Relaxed structures from a DFT study of interstitial O in SiO2 (P3221)

They can include metastable forms, forms that only their symmetry keeps from distorting, and reference structures, such as a clean host or a free molecule. Many lattices were held, and may come from another functional. Learned potentials proposed many of the starting structures, and made any amorphous part.

A supercell with the defect (193 O and 96 Si atoms), relaxed in r2SCAN:
289
Lattice="-12.2981 4.2602 -10.8321 2.4596 12.7805 -10.8321 2.4596 -4.2602 -16.2481" pbc="T T T"
O -6.013 11.62 -34.932
Si -3.605 10.782 -32.498
O -6.995 11.038 -31.904
O -2.137 11.017 -31.871
O -4.577 10.267 -31.311
Si -8.533 6.255 -30.693
Si -6.049 10.519 -30.698
Si -1.155 10.505 -30.692
O -9.061 4.869 -30.058
O -6.612 9.144 -30.069
O -1.689 9.12 -30.059
O -8.464 7.367 -29.521
O -3.542 7.364 -29.498
O -6 11.634 -29.526
Si -7.53 8.523 -28.891
Si -2.625 8.537 -28.875
Si -5.075 12.79 -28.885
O -3.571 9.693 -28.266
O 1.366 9.657 -28.253
O -6.012 5.414 -28.244
O -8.47 9.663 -28.245
O -9.065 3.653 -27.714
O -6.586 7.917 -27.725
O -1.697 7.981 -27.67
O -9.061 12.166 -27.716
O -4.142 12.188 -27.71
Si -8.53 2.267 -27.083
Si -6.066 6.533 -27.078
Si -8.538 10.781 -27.078
Si -3.616 10.797 -27.083
Si -1.149 6.604 -27.032
O -2.149 11.022 -26.452
O -7.069 2.504 -26.44
O -9.524 6.78 -26.448
O -4.606 6.766 -26.434
O 0.316 6.828 -26.397
O -7.08 11.019 -26.431
O -9.527 1.76 -25.914
O -4.613 1.772 -25.88
O -7.068 6.031 -25.911
O -2.14 6.056 -25.879
O -4.611 10.289 -25.913
O 0.314 10.275 -25.916
O -7.079 14.542 -25.914
Si -6.083 2.002 -25.26
Si -8.533 6.262 -25.277
Si -3.614 6.264 -25.258
Si 1.315 6.266 -25.257
Si -6.074 10.513 -25.27
Si -1.151 10.516 -25.284
Si -8.543 14.774 -25.28
O -9.069 4.876 -24.65
O 0.78 4.867 -24.656
O 3.216 9.139 -24.669
O -6.614 0.615 -24.632
O -4.142 4.871 -24.639
O -6.598 9.124 -24.638
O -1.687 9.133 -24.649
O -9.062 13.39 -24.636
O -4.15 13.383 -24.636
O -6.024 3.12 -24.092
O -1.102 3.115 -24.103
O -8.47 7.368 -24.1
O -3.554 7.37 -24.08
O 1.395 7.35 -24.061
O -6.011 11.619 -24.092
O -1.08 11.632 -24.115
Si -7.543 -0.005 -23.462
Si -9.994 4.261 -23.474
Si -5.073 4.262 -23.464
Si -0.154 4.261 -23.48
Si -7.534 8.519 -23.465
Si -2.606 8.523 -23.466
Si 2.319 8.532 -23.47
Si -5.076 12.772 -23.461
O -1.079 5.423 -22.857
O 3.869 5.444 -22.88
O -8.482 1.143 -22.829
O -3.561 1.138 -22.83
O -5.994 5.418 -22.82
O -8.47 9.673 -22.838
O -3.547 9.67 -22.834
O 1.371 9.666 -22.826
O -6.014 13.921 -22.828
O -6.605 -0.613 -22.292
O -4.131 3.645 -22.304
O 0.774 3.644 -22.307
O -9.056 3.65 -22.307
O -6.604 7.911 -22.29
O -1.647 7.925 -22.306
O 3.307 7.957 -22.328
O -9.056 12.174 -22.3
O -4.133 12.169 -22.293
Si -8.533 2.265 -21.665
Si -3.613 2.258 -21.665
Si 1.316 2.255 -21.69
Si -1.14 6.526 -21.677
Si 3.84 6.565 -21.715
Si -8.528 10.788 -21.668
Si -3.609 10.78 -21.66
Si 1.308 10.783 -21.657
Si -6.067 15.047 -21.668
Si -6.069 6.531 -21.648
O -7.066 2.498 -21.038
O -2.144 2.479 -21.034
O 2.767 2.498 -21.03
O 0.326 6.721 -21.027
O -9.524 6.757 -21.025
O -4.62 6.779 -20.99
O -7.065 11.021 -21.032
O -2.145 10.992 -21.02
O -9.524 15.277 -21.028
O 0.317 1.684 -20.553
O -9.527 1.767 -20.489
O -4.607 1.767 -20.489
O -7.069 6.011 -20.488
O -2.168 6.017 -20.547
O 2.852 6.068 -20.547
O -9.53 10.289 -20.502
O -4.609 10.274 -20.495
O 0.317 10.273 -20.484
O -7.058 14.552 -20.491
Si -1.135 1.926 -19.9
Si -6.073 2.009 -19.86
Si 1.385 6.218 -19.914
Si -8.53 6.252 -19.853
Si -6.072 10.515 -19.861
Si -8.524 14.771 -19.861
Si -3.598 6.255 -19.849
Si -1.147 10.504 -19.847
O 1 4.728 -19.39
O -1.692 0.561 -19.253
O -6.599 0.626 -19.218
O -9.066 4.869 -19.22
O -4.118 4.866 -19.211
O -6.606 9.133 -19.225
O -1.653 9.123 -19.183
O 3.229 9.127 -19.227
O -9.036 13.37 -19.245
O -4.139 13.388 -19.23
O -3.567 -1.17 -18.68
O 1.362 -1.145 -18.685
O -0.985 3.026 -18.726
O -10.932 3.104 -18.681
O -6.022 3.138 -18.703
O 1.42 7.298 -18.71
O -8.464 7.366 -18.681
O -3.51 7.356 -18.667
O -6.01 11.632 -18.693
O -1.1 11.635 -18.694
Si 0.014 4.184 -18.236
Si -2.623 -0.019 -18.062
Si 2.301 0.005 -18.053
Si -9.999 4.258 -18.05
Si -7.533 8.523 -18.05
Si 2.299 8.489 -18.066
Si -9.979 12.779 -18.071
Si -5.077 12.784 -18.059
Si -0.158 12.774 -18.05
Si -5.07 4.266 -18.048
O -0.843 5.574 -18.01
Si -2.609 8.526 -18.024
O -3.543 1.144 -17.431
O -8.479 1.153 -17.418
O 1.375 1.171 -17.425
O -10.938 5.407 -17.415
O -5.981 5.434 -17.409
O 1.345 9.627 -17.427
O -8.47 9.672 -17.415
O -3.571 9.682 -17.431
O -6.013 13.937 -17.429
O -1.681 -0.618 -16.893
O -4.18 3.619 -16.868
O -9.061 3.654 -16.879
O 0.808 3.687 -16.925
O -6.592 7.925 -16.878
O 0.765 12.136 -16.886
O -9.059 12.173 -16.887
O -4.149 12.18 -16.881
O -1.697 5.293 -16.833
O -1.708 7.973 -16.795
Si -1.151 -2.002 -16.256
Si 1.314 2.294 -16.261
Si 1.281 10.743 -16.254
Si -3.625 10.79 -16.252
Si -3.624 2.244 -16.247
Si -8.536 2.266 -16.246
Si -10.991 6.528 -16.25
Si -6.057 6.544 -16.237
Si -8.532 10.789 -16.247
Si -1.277 6.652 -15.986
O 0.314 -1.751 -15.628
O -7.074 2.495 -15.607
O -2.171 2.481 -15.597
O 0.279 6.748 -15.596
O -9.523 6.757 -15.619
O -4.6 6.794 -15.578
O -7.074 11.03 -15.598
O -2.161 11.022 -15.616
O 2.742 10.992 -15.614
O -4.618 1.722 -15.082
O 0.308 1.807 -15.097
O -7.058 6.034 -15.072
O 2.751 6.015 -15.087
O 0.278 10.234 -15.087
O -9.531 10.28 -15.082
O -4.616 10.283 -15.079
O -2.151 6.353 -14.671
Si 1.305 -2.258 -14.455
Si -6.074 1.983 -14.443
Si -1.154 2 -14.441
Si 1.296 6.25 -14.436
Si -8.529 6.259 -14.445
Si -6.075 10.52 -14.432
Si -1.181 10.495 -14.442
Si -3.716 6.383 -14.288
O -1.649 0.603 -13.801
O -9.054 4.871 -13.814
O -4.179 4.938 -13.752
O 0.768 4.868 -13.796
O -6.607 9.134 -13.802
O -1.767 9.128 -13.806
O 1.368 -1.15 -13.279
O -10.938 3.12 -13.288
O -6.001 3.101 -13.277
O -1.098 3.108 -13.264
O -8.477 7.374 -13.274
O 1.367 7.367 -13.269
O -1.081 11.61 -13.273
O -3.803 7.506 -13.127
Si -2.604 -0.002 -12.642
Si -9.994 4.261 -12.647
Si -5.1 4.258 -12.609
Si -0.162 4.255 -12.624
Si -7.541 8.521 -12.633
Si 2.302 8.519 -12.635
Si -2.694 8.564 -12.598
Si -0.155 12.771 -12.643
O 1.369 1.147 -12
O -3.541 1.152 -12.013
O -10.923 5.414 -12.006
O -6.055 5.384 -11.961
O -1.097 5.393 -11.971
O 1.363 9.666 -11.999
O -3.534 9.775 -11.963
O -1.685 -0.615 -11.46
O -9.059 3.646 -11.48
O -4.143 3.646 -11.46
O 0.783 3.645 -11.463
O -6.614 7.904 -11.46
O -1.729 7.896 -11.484
O 0.786 12.17 -11.472
Si -3.607 2.259 -10.835
Si 1.311 2.261 -10.828
Si -6.087 6.524 -10.814
Si -1.167 6.531 -10.829
Si 1.309 10.785 -10.832
O 0.313 -1.759 -10.193
O -7.061 2.501 -10.205
O -2.145 2.494 -10.197
O -4.618 6.755 -10.189
O 0.299 6.78 -10.197
O -4.604 1.749 -9.668
O 0.315 1.752 -9.659
O 0.309 10.286 -9.664
O -2.152 6.031 -9.649
Si 1.305 -2.268 -9.022
Si -6.067 1.991 -9.033
Si -1.149 1.989 -9.027
Si -3.619 6.257 -9.02
Si 1.304 6.262 -9.038
O -1.68 0.609 -8.383
O -4.141 4.87 -8.384
O 0.793 4.863 -8.416
O -6.006 3.104 -7.862
O -1.084 3.108 -7.862
O 1.371 7.37 -7.859
Si -5.077 4.255 -7.219
Si -0.14 4.258 -7.242
O -3.55 1.144 -6.578
O -1.066 5.424 -6.63
O 0.786 3.653 -6.061
O -4.143 3.646 -6.048
Si -3.613 2.261 -5.411
O -2.149 2.5 -4.779
O -4.606 1.755 -4.239
O 0.313 1.772 -4.242
Si -1.153 1.999 -3.608
O -1.683 0.611 -2.978
